Relaxed surfaces of ZnO (P63mc)

Miller indices refer to the conventional cell with roughly a = 3.3 Å, c = 5.2 Å. A slab's termination, or an adsorbate's site, needn't be the most stable one. Unless it was free, the lattice is the bulk crystal's, which may come from another functional.

A (11-20) slab (10 O and 10 Zn atoms), relaxed in r2SCAN:
20
Lattice="5.2109 0 0 0 5.6038 0 0 0 20.4107" pbc="T T F"
O 1.949 0.971 6.967
O 4.554 4.633 6.967
Zn 0.12 0.719 7.195
Zn 2.725 4.885 7.195
Zn 2.579 1.904 8.547
Zn 5.185 3.7 8.547
O 4.557 1.843 8.581
O 1.951 3.761 8.581
Zn 5.191 0.908 10.205
O 1.961 0.966 10.205
O 4.566 4.638 10.205
Zn 2.586 4.696 10.205
O 4.557 1.843 11.83
O 1.951 3.761 11.83
Zn 2.579 1.904 11.863
Zn 5.185 3.7 11.863
Zn 0.12 0.719 13.216
Zn 2.725 4.885 13.216
O 1.949 0.971 13.444
O 4.554 4.633 13.444

A (11-20) slab with H added as an adsorbate (1 H, 10 O and 10 Zn atoms), relaxed in r2SCAN with the first 12 atoms held:
21
Lattice="5.2109 0 0 0 5.6038 0 0 0 20.4107" pbc="T T F"
O 1.949 0.971 5.717
O 4.554 4.633 5.717
Zn 0.12 0.719 5.945
Zn 2.725 4.885 5.945
O 4.557 1.843 7.331
Zn 2.579 1.904 7.297
Zn 5.185 3.7 7.297
O 1.951 3.761 7.331
Zn 5.191 0.908 8.955
O 1.961 0.966 8.955
O 4.566 4.638 8.955
Zn 2.586 4.696 8.955
Zn 2.612 1.945 10.496
O 4.573 1.872 10.593
O 1.946 3.777 10.607
Zn 5.176 3.758 10.631
Zn 5.177 0.798 12.06
Zn 2.72 4.666 12.124
O 1.96 0.955 12.231
O 4.59 4.638 12.293
H 2.261 1.446 13.015

A (11-20) slab with H added as an adsorbate (1 H, 10 O and 10 Zn atoms, net moment 0.8 μB), relaxed in r2SCAN with the first 12 atoms held:
21
Lattice="5.2109 0 0 0 5.6038 0 0 0 20.4107" pbc="T T F"
O 1.949 0.971 5.717
O 4.554 4.633 5.717
Zn 0.12 0.719 5.945
Zn 2.725 4.885 5.945
O 4.557 1.843 7.331
Zn 2.579 1.904 7.297
Zn 5.185 3.7 7.297
O 1.951 3.761 7.331
Zn 5.191 0.908 8.955
O 1.961 0.966 8.955
O 4.566 4.638 8.955
Zn 2.586 4.696 8.955
O 4.491 1.91 10.543
O 1.953 3.751 10.576
Zn 2.429 1.876 10.674
Zn 5.21 3.863 10.656
H 4.953 1.479 11.286
Zn 2.72 4.915 11.988
O 1.644 0.838 12.092
O 4.491 4.524 12.298
Zn 0.273 0.213 13.298
